Relaxed structures: C2/c CaAl4O7(100) on C2/c CaGa4O7(100)

1 cell of CaAl4O7(100) on 1 of CaGa4O7(100), with [001] along [001]; the film is strained by +3.3% and +2.9% in the plane and −2.1% along its normal. The learned potential PET-MAD placed the film on the substrate, for up to three pairs of terminations. DFT then relaxed up to 6 Å on each side of the interface, with the rest of the substrate held and the rest of the film rigid, and the same atoms of each slab alone.

The strained slab of C2/c CaAl4O7(100) alone (24 Al, 6 Ca and 42 O atoms), relaxed in r2SCAN+rVV10:
72
Lattice="5.6186 0 0 0 9.1174 0 0 0 30.24" pbc="T T F"
O 3.422 4.212 6.537
Ca 4.272 2.131 7.043
O 3.188 0.087 7.306
O 5.037 6.842 7.363
O 0.187 0.548 7.474
Al 4.413 5.292 7.559
Al 2.045 4.104 7.741
Al 4.629 8.408 7.895
Al 1.792 0.76 8.075
O 2.259 2.441 8.111
O 0.208 4.2 8.191
O 2.942 5.361 8.621
O 4.455 8.566 9.734
O 1.641 0.233 9.765
Al 0.18 3.756 10.063
Al 2.979 5.369 10.357
O 5.196 2.164 10.483
Al 0.053 0.469 10.592
O 1.766 4.129 10.737
O 4.623 4.89 10.75
Al 2.903 8.511 10.677
O 2.434 6.875 10.991
O 3.316 0.305 12.112
Ca 3.316 2.784 12.112
Ca 0.506 6.34 12.113
O 0.508 8.819 12.113
O 1.472 2.234 13.534
O 4.81 4.125 13.48
O 2.002 4.998 13.48
O 4.28 6.891 13.53
Al 0.991 0.558 13.575
Al 3.8 8.567 13.575
Al 0.832 3.782 14.04
Al 3.642 5.343 14.04
O 5.002 0.488 14.43
O 2.193 8.638 14.43
O 0.719 4.082 15.805
O 3.529 5.045 15.805
Al 4.89 0.785 16.196
Al 2.082 8.339 16.195
O 4.25 2.332 16.705
Al 4.73 4.008 16.662
Al 1.922 5.117 16.663
O 1.441 6.793 16.705
O 0.912 0.439 16.755
O 3.722 8.684 16.753
Ca 2.406 1.782 18.124
O 2.407 4.261 18.123
O 5.216 4.864 18.123
Ca 5.215 7.343 18.123
O 3.282 6.811 19.243
O 3.957 0.433 19.495
O 1.097 8.791 19.485
Al 0.047 4.095 19.647
Al 2.814 5.177 19.56
O 0.529 2.401 19.773
Al 2.742 8.316 19.885
Al 5.541 0.805 20.177
O 4.075 4.332 20.467
O 1.261 5.122 20.499
O 2.786 8.327 21.621
O 5.532 0.373 22.055
O 3.472 2.121 22.116
Al 3.923 3.807 22.16
Al 1.088 5.283 22.34
Al 3.691 0.459 22.502
Al 1.315 8.391 22.678
O 5.525 4.032 22.759
O 2.523 4.471 22.923
O 0.679 6.848 22.868
Ca 1.424 2.416 23.125
O 2.303 0.356 23.704

The interface (24 Al, 12 Ca, 24 Ga and 84 O atoms), relaxed in r2SCAN+rVV10:
144
Lattice="5.6186 0 0 0 9.1174 0 0 0 50.4" pbc="T T F"
O 4.899 3.827 7.531
O 2.088 5.289 7.528
Ga 3.526 0.882 8.227
Ga 3.261 4.104 8.197
Ga 0.452 5.013 8.198
Ga 0.716 8.23 8.224
O 5.291 0.603 8.345
O 2.481 8.51 8.346
O 2.583 2.342 8.403
O 5.388 6.773 8.4
Ca 0.81 2.077 9.864
Ca 3.62 7.039 9.868
O 0.503 4.293 9.96
O 3.313 4.824 9.959
O 2.044 0.62 11.244
O 4.609 2.228 11.235
O 1.799 6.889 11.235
O 4.853 8.497 11.246
Ga 4.151 3.985 11.337
Ga 1.341 5.133 11.338
Ga 3.769 0.753 11.871
Ga 0.96 8.365 11.872
O 2.455 3.979 12.286
O 5.265 5.138 12.286
O 3.735 0.579 13.744
O 0.925 8.538 13.744
Ga 2.346 3.775 14.153
Ga 5.156 5.342 14.153
Ga 2.084 0.574 14.651
O 1.491 2.276 14.74
O 4.074 3.959 14.738
O 1.265 5.158 14.738
O 4.3 6.841 14.74
Ga 4.893 8.544 14.651
O 5.341 0.341 16.18
Ca 5.341 2.686 16.18
Ca 2.531 6.432 16.18
O 2.531 8.776 16.18
O 3.572 2.276 17.62
O 0.989 3.959 17.622
O 3.798 5.158 17.622
O 0.763 6.841 17.62
Ga 2.979 0.574 17.709
Ga 0.17 8.544 17.709
Ga 2.717 3.775 18.208
Ga 5.526 5.342 18.208
O 1.329 0.579 18.616
O 4.138 8.538 18.616
O 2.585 4.022 20.039
O 5.382 5.125 20.084
Ga 1.271 0.756 20.482
Ga 4.028 8.305 20.485
Ga 0.962 3.982 20.922
O 0.429 2.272 21.026
Ga 3.739 5.134 20.995
O 3.102 6.818 20.995
O 0.135 8.532 21.058
O 2.958 0.534 21.161
O 3.913 4.082 22.494
O 1.271 4.86 22.531
Ca 1.369 7.23 22.51
Ca 4.486 1.757 22.606
O 4.965 6.604 23.474
Ga 2.146 3.71 23.773
Ga 5.077 4.814 23.833
O 5.537 0.204 23.969
O 2.682 1.956 23.992
O 0.272 3.128 24.165
O 2.58 8.209 24.303
Ga 4.371 7.985 24.462
Ga 1.595 0.63 24.567
O 3.258 4.633 25.036
O 0.601 5.263 25.569
Ca 5.289 3.214 26.264
O 4.853 7.787 26.389
O 1.173 0.854 26.466
Al 2.306 4.984 26.526
O 4.043 1.406 26.747
Al 5.448 6.191 26.816
Al 5.255 0.226 27.112
O 1.865 3.41 27.192
Al 2.443 1.793 27.289
O 4.123 5.157 27.507
O 1.411 6.215 27.66
O 5.441 0.35 28.904
O 2.594 1.258 28.973
Al 4.144 4.702 29.271
Al 1.393 6.244 29.421
O 4.727 3.083 29.675
Al 4.217 1.408 29.775
Al 1.394 0.305 29.854
O 5.369 5.824 29.911
O 2.574 5.058 29.97
O 1.915 7.788 30.029
O 3.772 0.608 31.28
O 0.964 1.211 31.28
Ca 0.964 3.69 31.279
Ca 3.774 7.246 31.281
O 5.088 5.031 32.648
O 2.278 5.904 32.648
Al 0.48 0.356 32.743
Al 3.289 1.464 32.742
O 2.808 3.139 32.702
O 0 7.797 32.698
Al 3.448 4.688 33.208
Al 0.638 6.248 33.208
O 2.087 0.426 33.598
O 4.896 1.393 33.598
O 3.561 4.987 34.973
O 0.751 5.951 34.973
Al 2.198 0.128 35.363
Al 5.008 1.691 35.364
Al 5.168 4.914 35.83
Al 2.358 6.022 35.83
O 0.558 0.472 35.921
O 3.368 1.345 35.923
O 0.03 3.238 35.872
O 2.839 7.698 35.873
Ca 1.874 2.687 37.292
O 1.873 5.166 37.291
O 4.683 5.77 37.291
Ca 4.683 8.248 37.29
O 0.998 7.716 38.41
O 3.183 0.579 38.653
O 0.323 1.339 38.663
Al 1.466 6.082 38.728
Al 4.233 5 38.815
O 3.751 3.307 38.941
Al 1.538 0.104 39.052
Al 4.357 1.711 39.345
O 0.205 5.237 39.635
O 3.019 6.027 39.667
O 1.494 0.115 40.789
O 4.367 1.279 41.223
O 0.808 3.027 41.284
Al 0.357 4.712 41.328
Al 3.192 6.188 41.508
Al 0.589 1.365 41.67
Al 2.965 0.179 41.846
O 4.373 4.937 41.927
O 3.601 7.754 42.036
O 1.757 5.377 42.091
Ca 2.856 3.321 42.292
O 1.977 1.262 42.871

The interface (24 Al, 12 Ca, 24 Ga and 84 O atoms), relaxed in r2SCAN+rVV10:
144
Lattice="5.6186 0 0 0 9.1174 0 0 0 50.4" pbc="T T F"
O 0.359 2.425 7.101
O 3.305 3.755 7.33
O 3.194 6.719 7.335
O 0.503 5.357 7.403
Ga 5.423 0.906 7.637
Ga 5.05 3.954 7.612
Ga 2.259 5.162 7.646
Ga 2.644 8.156 8.091
O 3.706 0.561 8.176
O 0.818 8.608 8.158
O 4.979 3.868 9.627
O 2.172 5.159 9.637
Ga 3.534 0.886 10.036
Ga 0.611 8.246 10.011
O 2.492 8.408 10.209
Ga 0.511 5.066 10.431
Ga 3.33 4.003 10.458
O 5.244 0.56 10.608
O 2.678 2.291 10.697
O 5.484 6.773 10.675
Ca 0.849 1.873 12.037
O 0.849 4.217 12.037
O 3.658 4.9 12.037
Ca 3.658 7.244 12.037
O 2.116 0.599 13.48
O 4.699 2.282 13.477
O 1.89 6.835 13.477
O 4.925 8.518 13.48
Ga 4.106 3.985 13.566
Ga 1.296 5.132 13.566
Ga 3.844 0.783 14.065
Ga 1.034 8.334 14.065
O 2.455 3.979 14.473
O 5.265 5.138 14.473
O 3.735 0.579 15.931
O 0.925 8.538 15.931
Ga 2.346 3.775 16.34
Ga 5.156 5.342 16.34
Ga 2.084 0.574 16.838
Ga 4.893 8.544 16.838
O 1.491 2.276 16.927
O 4.074 3.959 16.925
O 1.265 5.158 16.925
O 4.3 6.841 16.927
O 5.341 0.341 18.367
Ca 5.341 2.686 18.367
Ca 2.531 6.432 18.367
O 2.531 8.776 18.367
O 3.538 2.282 19.743
O 0.977 3.96 19.834
O 3.806 5.16 19.81
O 0.747 6.842 19.794
Ga 2.972 0.587 19.875
Ga 0.154 8.533 19.884
Ga 2.721 3.782 20.397
Ga 5.521 5.347 20.43
O 1.345 0.509 20.817
O 4.13 8.577 20.811
O 2.657 3.849 22.24
O 5.519 5.305 22.3
Ga 1.21 0.761 22.655
Ga 3.946 8.348 22.656
O 0.344 2.226 23.207
Ga 0.898 3.941 23.16
O 2.896 0.587 23.332
O 3.195 6.819 23.272
O 0.021 8.621 23.297
Ga 3.626 5.016 23.408
Ca 0.964 6.752 23.94
O 4.827 4.186 24.528
O 1.976 4.76 24.473
Ca 4.184 2.005 24.597
O 0.1 6.614 26.113
Ca 0.757 4.324 26.245
O 5.265 2.2 26.812
O 1.65 0.019 26.934
O 2.393 2.769 26.963
Al 4.323 6.374 27.329
Al 1.105 7.572 27.257
Al 1.184 1.576 27.469
Al 3.968 3.07 27.657
O 4.534 4.709 27.678
O 2.525 6.547 27.853
O 5.23 7.598 28.253
O 1.011 1.804 29.29
O 3.821 2.535 29.343
Al 2.445 6.054 29.688
Al 5.233 7.653 29.986
O 1.822 4.478 30.143
Al 2.245 2.775 30.204
Al 5.09 1.703 30.265
O 4.032 6.408 30.374
O 1.277 7.215 30.36
O 4.66 0.054 30.565
O 2.741 1.986 31.706
O 5.55 2.589 31.706
Ca 5.55 5.067 31.705
Ca 2.74 8.624 31.707
O 0.895 0.057 33.124
O 3.706 4.517 33.127
O 1.425 6.409 33.074
O 4.235 7.282 33.074
Al 0.415 1.734 33.169
Al 3.224 2.842 33.168
Al 3.065 6.066 33.634
Al 0.257 7.626 33.634
O 4.426 1.804 34.024
O 1.617 2.771 34.024
O 2.952 6.365 35.399
O 0.144 7.329 35.398
Al 4.315 1.506 35.789
Al 1.505 3.069 35.79
O 0.337 1.85 36.347
O 3.146 2.723 36.349
O 0.865 4.616 36.298
Al 1.345 6.292 36.255
Al 4.156 7.401 36.256
O 3.675 9.076 36.299
Ca 1.83 0.509 37.716
Ca 4.639 4.065 37.718
O 4.64 6.544 37.717
O 1.831 7.148 37.717
O 5.516 9.094 38.836
O 3.331 1.957 39.079
O 0.572 2.717 39.089
Al 2.281 6.378 39.24
Al 5.047 7.46 39.154
O 2.763 4.685 39.367
Al 4.976 1.482 39.478
Al 2.156 3.089 39.771
O 0.69 6.616 40.061
O 3.495 7.405 40.093
O 5.02 1.493 41.215
O 2.147 2.657 41.649
O 0.087 4.405 41.71
Al 0.538 6.09 41.754
Al 3.321 7.566 41.934
Al 0.306 2.743 42.095
Al 3.548 1.557 42.272
O 2.14 6.315 42.352
O 2.912 0.014 42.462
O 4.756 6.755 42.517
Ca 3.658 4.699 42.718
O 4.537 2.64 43.297
